Relaxed structures: Pnma LaScO3(100) on I-42d CuBSe2(101)

2 cells of LaScO3(100) on 3 of CuBSe2(101), with [011] along [1-3-1]; the film is strained by −2.1% and −3.1% in the plane and +2.3% along its normal. The learned potential PET-MAD placed the film on the substrate, for up to three pairs of terminations. DFT then relaxed up to 6 Å on each side of the interface, with the rest of the substrate held and the rest of the film rigid, and the same atoms of each slab alone.

The interface (24 B, 24 Cu, 28 La, 84 O, 28 Sc and 48 Se atoms), relaxed in r2SCAN+rVV10:
236
Lattice="7.91 5.4954 0 -7.91 5.4954 0 0 0 51.84" pbc="T T F"
Se -3.314 2.655 6.741
Se 1.959 2.655 6.741
Se -0.678 8.151 6.741
Cu 0.083 1.523 7.011
Cu -2.554 7.018 7.011
Cu 2.72 7.018 7.011
Cu -5.023 3.924 7.793
Cu 0.25 3.924 7.793
Cu 5.524 3.924 7.793
Se -4.029 6.006 8.343
Se 1.244 6.006 8.343
Se 6.517 6.006 8.343
B -2.696 2.156 8.642
B 2.577 2.156 8.642
B -0.06 7.652 8.642
Se -1.565 3.82 9.27
Se 3.709 3.82 9.27
Se 1.072 9.315 9.27
B 0.003 0.025 9.84
B -2.634 5.52 9.84
B 2.639 5.52 9.84
Se 1.303 1.599 10.207
Se -1.333 7.095 10.207
Se 3.94 7.095 10.207
Cu -0.002 3.41 10.996
Cu -2.639 8.906 10.996
Cu 2.634 8.906 10.996
Se -3.711 5.089 11.571
Se 1.562 5.089 11.571
Se 6.835 5.089 11.571
Cu -5.273 6.781 12.146
Cu 0 6.781 12.146
Cu 5.273 6.781 12.146
Se -1.318 3.092 12.938
Se 3.955 3.092 12.938
Se 1.318 8.588 12.938
B -2.637 4.666 13.303
B 2.637 4.666 13.303
B 0 10.161 13.303
Se 1.075 0.86 13.881
Se -1.562 6.356 13.881
Se 3.712 6.356 13.881
B 0 2.55 14.459
B -2.637 8.046 14.459
B 2.637 8.046 14.459
Se -3.955 4.124 14.824
Se 1.318 4.124 14.824
Se -1.318 9.619 14.824
Cu -5.273 5.931 15.616
Cu 0 5.931 15.616
Cu 5.273 5.931 15.616
Se -1.075 2.125 16.194
Se -3.712 7.621 16.194
Se 1.562 7.621 16.194
Cu -2.637 3.815 16.773
Cu 2.637 3.815 16.773
Cu 0 9.311 16.773
Se -6.592 5.622 17.564
Se -1.318 5.622 17.564
Se 3.955 5.622 17.564
B 0 1.7 17.929
B -2.637 7.196 17.929
B 2.637 7.196 17.929
Se -4.198 3.39 18.508
Se 1.075 3.39 18.508
Se -1.562 8.886 18.508
B -5.295 5.084 19.083
B 0.002 5.101 19.086
B 5.259 5.064 19.062
Se -1.34 1.144 19.441
Se 1.307 6.692 19.426
Se -3.973 6.661 19.455
Cu -2.574 2.989 20.218
Cu -0.073 8.447 20.306
Cu 2.557 2.914 20.41
Se 4.206 4.643 20.777
Se -6.423 4.68 20.774
Se -1.061 4.723 20.812
Cu 2.783 6.443 21.246
Cu -2.592 6.415 21.387
Cu -0.221 0.76 21.479
Se 1.032 2.624 22.183
Se -3.911 2.759 22.165
Se -1.318 8.165 22.307
B -5.301 4.31 22.447
B 5.27 4.247 22.551
B 0.036 4.49 22.59
B 2.801 2.255 22.858
Se 1.256 6.055 22.98
Se -4.234 5.962 23.081
Se 6.205 5.875 23.327
Se 3.72 3.766 23.793
B 4.71 7.247 23.793
B 0.082 7.57 23.865
Se 1.389 9.322 24.006
Se -1.173 4.137 24.121
O 4.236 7.224 25.033
O -0.265 7.233 25.143
O -0.07 1.371 25.67
O -3.683 6.852 25.797
La 1.984 5.827 26.026
La -5.87 6.118 26.079
O -1.873 9.291 26.404
O 2.03 3.022 26.518
Sc -0.047 3.155 26.473
Sc 4.132 3.171 26.542
Sc 0.025 8.712 26.645
Sc -3.964 3.178 26.663
La -1.902 5.932 26.689
O -2.026 3.58 26.753
La 6.038 6.039 26.762
O 1.995 7.98 26.831
O 0.415 4.996 27.541
O 3.657 5.045 27.479
O -4.42 4.848 27.665
O 0.497 10.376 27.668
O -0.214 2.216 28.334
O -0.392 7.662 28.268
O 4.29 7.67 28.335
O -3.658 7.782 28.385
La 1.997 3.324 29.072
O -1.963 5.492 29.184
O 5.977 5.494 29.188
La 2.008 8.771 29.197
Sc 0.057 0.497 29.436
Sc -3.938 5.997 29.416
Sc 0.017 5.978 29.414
Sc 3.985 5.97 29.414
La -1.931 3.182 29.719
O 1.998 6.448 29.654
O -5.896 6.535 29.658
La -1.968 8.676 29.785
O -4.315 4.344 30.635
O 0.395 4.322 30.602
O 3.607 4.32 30.611
O 0.417 9.831 30.646
O -0.372 1.576 31.194
O -3.52 7.069 31.195
O -0.372 7.071 31.194
O 4.39 7.069 31.195
La -5.903 5.904 32.073
La 2.007 5.904 32.073
O -1.949 3.765 32.187
O -1.949 9.261 32.187
Sc -3.925 3.233 32.39
Sc 0.032 3.233 32.389
Sc 3.985 3.233 32.39
Sc 0.032 8.728 32.389
O 2.009 2.695 32.59
O 2.009 8.19 32.59
La -1.945 6.057 32.703
La 5.965 6.057 32.703
O -4.327 4.895 33.584
O 0.442 4.891 33.586
O 3.583 4.895 33.584
O 0.442 10.387 33.586
O -0.376 2.144 34.152
O -3.517 7.641 34.154
O -0.376 7.64 34.152
O 4.393 7.641 34.154
La 2.011 3.308 35.036
La 2.011 8.804 35.036
O -1.945 5.444 35.148
O 5.965 5.444 35.148
Sc 0.033 0.487 35.348
Sc -3.922 5.983 35.349
Sc 0.032 5.982 35.348
Sc 3.987 5.983 35.349
O -5.903 6.515 35.551
O 2.007 6.515 35.551
La -1.947 3.16 35.665
La -1.947 8.655 35.665
O -4.328 4.323 36.544
O 0.434 4.321 36.542
O 3.582 4.323 36.544
O 0.434 9.816 36.542
O -0.372 1.576 37.114
O -3.52 7.069 37.116
O -0.372 7.071 37.114
O 4.39 7.069 37.116
La -5.903 5.904 37.994
La 2.007 5.904 37.994
O -1.949 3.765 38.108
O -1.949 9.261 38.108
Sc -3.925 3.233 38.311
Sc 0.032 3.233 38.309
Sc 3.985 3.233 38.311
Sc 0.032 8.728 38.309
O 2.009 2.695 38.511
O 2.009 8.19 38.511
La -1.945 6.057 38.624
La 5.965 6.057 38.624
O -4.327 4.895 39.505
O 0.442 4.891 39.507
O 3.583 4.895 39.505
O 0.442 10.387 39.507
O -0.376 2.144 40.073
O -3.517 7.641 40.075
O -0.376 7.64 40.073
O 4.393 7.641 40.075
La 2.01 3.304 40.915
La 2.01 8.799 40.915
O -1.947 5.449 41.103
O 5.963 5.449 41.103
Sc 0.036 0.508 41.281
Sc -3.929 6.004 41.28
Sc 0.036 6.004 41.281
Sc 3.981 6.004 41.28
O -5.901 6.52 41.489
O 2.009 6.52 41.489
La -1.947 3.126 41.61
La -1.947 8.621 41.61
O -4.297 4.293 42.412
O 0.407 4.292 42.41
O 3.613 4.293 42.412
O 0.407 9.788 42.41
O -0.361 1.624 43.017
O -3.532 7.117 43.019
O -0.361 7.12 43.017
O 4.378 7.117 43.019
La -5.901 5.994 43.998
La 2.009 5.994 43.998
Sc -4.012 3.378 44.155
Sc 0.12 3.38 44.155
Sc 3.898 3.378 44.155
O -1.945 3.562 44.176
Sc 0.12 8.876 44.155
O -1.945 9.057 44.176
O 2.009 2.736 44.527
La -1.946 5.928 44.484
La 5.964 5.928 44.484
O 2.009 8.231 44.527
O -4.04 5.149 45.12
O 3.87 5.149 45.12
O 0.149 5.151 45.119
O 0.149 10.646 45.119

The strained slab of Pnma LaScO3(100) alone (28 La, 84 O and 28 Sc atoms), relaxed in r2SCAN+rVV10:
140
Lattice="7.91 5.4954 0 -7.91 5.4954 0 0 0 33.6" pbc="T T F"
O -0.088 1.323 7.028
O -3.81 6.819 7.028
O -0.088 6.819 7.028
O 4.1 6.819 7.028
O -1.949 3.728 7.615
O -1.949 9.224 7.615
La -5.904 6.024 7.657
La 2.006 6.025 7.657
O 2.006 2.944 7.934
O 2.006 8.44 7.934
Sc -3.838 3.094 7.974
Sc -0.06 3.094 7.974
Sc 4.072 3.094 7.974
Sc -0.06 8.589 7.974
La -1.949 5.974 8.162
La 5.961 5.974 8.161
O -4.304 4.843 9.127
O 0.406 4.843 9.127
O 3.605 4.843 9.127
O 0.406 10.339 9.127
O -0.338 2.174 9.724
O -3.56 7.669 9.724
O -0.337 7.67 9.724
O 4.349 7.669 9.724
La 2.006 3.348 10.527
La 2.006 8.843 10.527
O -1.949 5.457 10.678
O 5.961 5.457 10.678
Sc 0.024 0.472 10.863
Sc -3.922 5.967 10.864
Sc 0.024 5.967 10.864
Sc 3.989 5.967 10.865
O -5.904 6.511 11.014
O 2.006 6.511 11.014
La -1.95 3.166 11.23
La -1.949 8.661 11.23
O -4.33 4.332 12.081
O 0.431 4.334 12.082
O 3.58 4.333 12.081
O 0.431 9.829 12.082
O -0.373 1.581 12.639
O -3.522 7.074 12.64
O -0.373 7.076 12.639
O 4.388 7.074 12.64
La -5.904 5.909 13.518
La 2.006 5.909 13.518
O -1.95 3.771 13.632
O -1.95 9.266 13.632
Sc -3.927 3.239 13.835
Sc 0.03 3.238 13.834
Sc 3.983 3.239 13.835
Sc 0.03 8.733 13.834
O 2.007 2.7 14.035
O 2.007 8.195 14.035
La -1.947 6.062 14.148
La 5.963 6.062 14.148
O -4.329 4.9 15.029
O 0.44 4.897 15.031
O 3.581 4.9 15.029
O 0.44 10.392 15.031
O -0.378 2.15 15.597
O -3.519 7.646 15.599
O -0.378 7.645 15.597
O 4.391 7.646 15.599
La 2.009 3.313 16.481
La 2.009 8.809 16.481
O -1.947 5.45 16.593
O 5.963 5.45 16.593
Sc 0.031 0.492 16.793
Sc -3.924 5.988 16.794
Sc 0.031 5.988 16.793
Sc 3.986 5.988 16.794
O -5.905 6.521 16.996
O 2.005 6.521 16.996
La -1.948 3.165 17.11
La -1.948 8.66 17.11
O -4.33 4.329 17.989
O 0.433 4.326 17.988
O 3.58 4.329 17.989
O 0.432 9.822 17.988
O -0.373 1.581 18.559
O -3.522 7.074 18.561
O -0.373 7.076 18.559
O 4.388 7.074 18.561
La -5.904 5.909 19.439
La 2.006 5.909 19.439
O -1.95 3.771 19.553
O -1.95 9.266 19.553
Sc -3.927 3.239 19.756
Sc 0.03 3.238 19.755
Sc 3.983 3.239 19.756
Sc 0.03 8.733 19.755
O 2.007 2.7 19.956
O 2.007 8.195 19.956
La -1.947 6.062 20.069
La 5.963 6.062 20.069
O -4.329 4.9 20.95
O 3.581 4.9 20.95
O 0.44 4.897 20.951
O 0.44 10.392 20.951
O -0.378 2.15 21.518
O -3.519 7.646 21.52
O -0.378 7.645 21.518
O 4.391 7.646 21.52
La 2.009 3.309 22.36
La 2.009 8.805 22.36
O -1.948 5.455 22.548
O 5.962 5.455 22.548
Sc 0.034 0.514 22.726
Sc -3.93 6.009 22.725
Sc 0.034 6.009 22.726
Sc 3.98 6.009 22.725
O -5.903 6.526 22.934
O 2.007 6.526 22.934
La -1.948 3.131 23.055
La -1.948 8.627 23.055
O -4.299 4.298 23.857
O 0.406 4.298 23.855
O 3.611 4.298 23.857
O 0.406 9.793 23.855
O -0.362 1.63 24.462
O -3.534 7.123 24.464
O -0.362 7.125 24.462
O 4.376 7.123 24.464
La -5.902 6 25.443
La 2.007 6 25.443
Sc -4.014 3.383 25.6
Sc 0.119 3.386 25.6
Sc 3.896 3.383 25.6
O -1.947 3.567 25.621
Sc 0.119 8.881 25.6
O -1.947 9.062 25.621
La -1.948 5.933 25.929
La 5.962 5.933 25.929
O 2.007 2.741 25.972
O 2.007 8.237 25.972
O -4.041 5.154 26.565
O 0.147 5.156 26.564
O 3.869 5.154 26.565
O 0.147 10.651 26.564

The interface (24 B, 24 Cu, 28 La, 84 O, 28 Sc and 48 Se atoms), relaxed in r2SCAN+rVV10:
236
Lattice="7.91 5.4954 0 -7.91 5.4954 0 0 0 51.84" pbc="T T F"
Se -3.991 6.02 6.797
Se 1.282 6.02 6.797
Se 6.555 6.02 6.797
Se -1.547 3.812 7.494
Se 3.727 3.812 7.494
Se 1.09 9.307 7.494
B -2.347 1.992 7.68
B -4.984 7.487 7.68
B 0.29 7.487 7.68
B -2.644 5.412 8.214
B 2.629 5.412 8.214
B -0.008 10.907 8.214
Se 1.237 1.632 8.61
Se -1.399 7.128 8.61
Se 3.874 7.128 8.61
Cu -0.058 3.471 9.342
Cu -2.695 8.966 9.342
Cu 2.579 8.966 9.342
Se -3.705 5.069 9.969
Se 1.568 5.069 9.969
Se 6.841 5.069 9.969
Cu -5.27 6.785 10.501
Cu 0.004 6.785 10.501
Cu 5.277 6.785 10.501
Se -1.321 3.096 11.317
Se 3.953 3.096 11.317
Se 1.316 8.592 11.317
B -2.639 4.658 11.693
B 2.634 4.658 11.693
B -0.002 10.153 11.693
Se 1.075 0.86 12.261
Se -1.562 6.356 12.261
Se 3.712 6.356 12.261
B 0 2.55 12.839
B -2.637 8.046 12.839
B 2.637 8.046 12.839
Se -3.955 4.124 13.204
Se 1.318 4.124 13.204
Se -1.318 9.619 13.204
Cu -5.273 5.931 13.996
Cu 0 5.931 13.996
Cu 5.273 5.931 13.996
Se -1.075 2.125 14.574
Se -3.712 7.621 14.574
Se 1.562 7.621 14.574
Cu -2.637 3.815 15.152
Cu 2.637 3.815 15.152
Cu 0 9.311 15.152
Se -6.592 5.622 15.944
Se -1.318 5.622 15.944
Se 3.955 5.622 15.944
B 0 1.7 16.309
B -2.637 7.196 16.309
B 2.637 7.196 16.309
Se -4.198 3.39 16.888
Se 1.075 3.39 16.888
Se -1.562 8.886 16.888
B -5.273 5.08 17.466
B 0 5.08 17.466
B 5.273 5.08 17.466
Se -1.318 1.158 17.831
Se -3.955 6.654 17.831
Se 1.318 6.654 17.831
Cu -2.637 2.965 18.623
Cu 2.637 2.965 18.623
Cu 0 8.461 18.623
Se -1.053 4.648 19.215
Se -6.345 4.674 19.195
Se 4.168 4.672 19.166
Cu -0.062 0.807 19.834
Cu -2.687 6.272 19.797
Cu 2.54 6.299 19.83
Se 1.316 2.605 20.533
Se -1.371 8.118 20.491
Se 3.906 8.117 20.501
B -5.273 4.203 20.912
B 5.212 4.182 20.884
B 0.024 4.199 20.952
Se 6.231 5.892 21.524
Se -4.135 5.839 21.617
Se 1.075 5.878 21.65
B 2.647 2.097 22.039
B -0.105 7.586 22.034
B -2.767 2.11 22.056
Se -1.379 3.665 22.409
Se 3.838 3.77 22.368
Se 1.272 9.156 22.377
Cu 0.203 0.22 22.8
Cu -2.813 5.337 23.587
Cu 2.488 5.551 23.642
Se 1.807 1.606 23.836
Se -1.118 7.274 23.775
Se 4.271 7.31 23.864
Cu -2.313 9.298 23.899
Cu -0.097 2.885 24.149
Cu -4.949 3.695 24.109
O 1.994 4.834 25.419
O -2.423 4.763 25.452
O 5.68 4.767 25.542
O -5.833 4.605 25.563
La -0.101 0.144 26.08
O -0.191 3.128 26.18
La -0.189 5.578 26.152
O -4.059 7.992 26.33
Sc -2.285 2.955 26.417
Sc 1.928 2.997 26.374
Sc -2.12 8.484 26.561
La -4.126 5.696 26.746
Sc 1.869 8.445 26.663
La 3.826 5.578 26.751
O 3.774 7.876 26.82
O -0.13 8.903 26.762
O -1.685 1.252 27.607
O 1.466 1.273 27.567
O -1.72 6.744 27.62
O 1.326 6.702 27.652
O -2.345 3.978 28.185
O 2.099 3.967 28.166
O 5.402 3.96 28.287
O 2.146 9.454 28.357
La -0.153 2.776 28.997
O 3.792 6.111 29.216
O -4.094 6.164 29.195
La -0.16 8.343 29.153
Sc -2.109 5.646 29.396
Sc 1.795 5.645 29.39
Sc -6.073 5.667 29.419
Sc 5.787 5.663 29.391
O -0.155 5.075 29.615
O -0.147 10.669 29.605
La -4.067 2.939 29.667
La 3.774 2.985 29.731
O -1.733 1.828 30.571
O 1.433 1.838 30.576
O -1.743 7.292 30.609
O 1.429 7.287 30.606
O -5.679 4.559 31.159
O -2.531 4.557 31.158
O 2.231 4.559 31.159
O 5.379 4.557 31.158
La -0.152 0.229 32.037
La -0.152 5.724 32.037
O -4.108 7.863 32.151
O 3.802 7.863 32.151
Sc -2.127 2.9 32.353
Sc 1.826 2.9 32.354
Sc -2.127 8.396 32.353
Sc 1.826 8.395 32.354
O -0.15 3.438 32.554
O -0.15 8.934 32.554
La -4.104 5.572 32.667
La 3.806 5.572 32.667
O -1.717 1.242 33.55
O 1.424 1.238 33.548
O -1.717 6.737 33.55
O 1.424 6.734 33.548
O -5.676 3.988 34.118
O -2.535 3.989 34.116
O 2.234 3.988 34.118
O 5.375 3.989 34.116
La -0.148 2.825 35
La -0.148 8.32 35
O -4.104 6.184 35.112
O 3.806 6.184 35.112
Sc -6.082 5.646 35.313
Sc -2.127 5.646 35.312
Sc 1.828 5.646 35.313
Sc 5.783 5.646 35.312
O -0.152 5.113 35.515
O -0.152 10.608 35.515
La -4.106 2.973 35.629
La 3.804 2.973 35.629
O -1.725 1.812 36.506
O 1.423 1.81 36.508
O -1.725 7.308 36.506
O 1.423 7.305 36.508
O -5.679 4.559 37.08
O -2.531 4.557 37.078
O 2.231 4.559 37.08
O 5.379 4.557 37.078
La -0.152 0.229 37.958
La -0.152 5.724 37.958
O -4.108 7.863 38.072
O 3.802 7.863 38.072
Sc -2.127 2.9 38.273
Sc 1.826 2.9 38.275
Sc -2.127 8.396 38.273
Sc 1.826 8.395 38.275
O -0.15 3.438 38.475
O -0.15 8.934 38.475
La -4.104 5.572 38.588
La 3.806 5.572 38.588
O -1.717 1.242 39.47
O 1.424 1.238 39.469
O -1.717 6.737 39.47
O 1.424 6.734 39.469
O -5.676 3.988 40.039
O -2.535 3.989 40.037
O 2.234 3.988 40.039
O 5.375 3.989 40.037
La -0.149 2.829 40.879
La -0.149 8.325 40.879
O -4.106 6.179 41.067
O 3.804 6.179 41.067
Sc -6.088 5.625 41.244
Sc -2.123 5.625 41.245
Sc 1.822 5.625 41.244
Sc 5.787 5.625 41.245
O -0.15 5.108 41.453
O -0.15 10.604 41.453
La -4.106 3.007 41.574
La 3.804 3.007 41.574
O -1.752 1.841 42.374
O 1.454 1.84 42.376
O -1.752 7.336 42.374
O 1.454 7.336 42.376
O -5.691 4.511 42.983
O -2.52 4.509 42.981
O 2.219 4.511 42.983
O 5.39 4.509 42.981
La -0.15 0.139 43.962
La -0.15 5.634 43.962
Sc -2.039 2.753 44.119
Sc 1.739 2.755 44.119
O -4.104 8.067 44.14
O 3.806 8.067 44.14
Sc -2.039 8.248 44.119
Sc 1.739 8.251 44.119
La -4.105 5.701 44.447
La 3.805 5.701 44.447
O -0.15 3.397 44.491
O -0.15 8.893 44.491
O -6.199 6.48 45.084
O -2.01 6.478 45.083
O 1.711 6.48 45.084
O 5.9 6.478 45.083
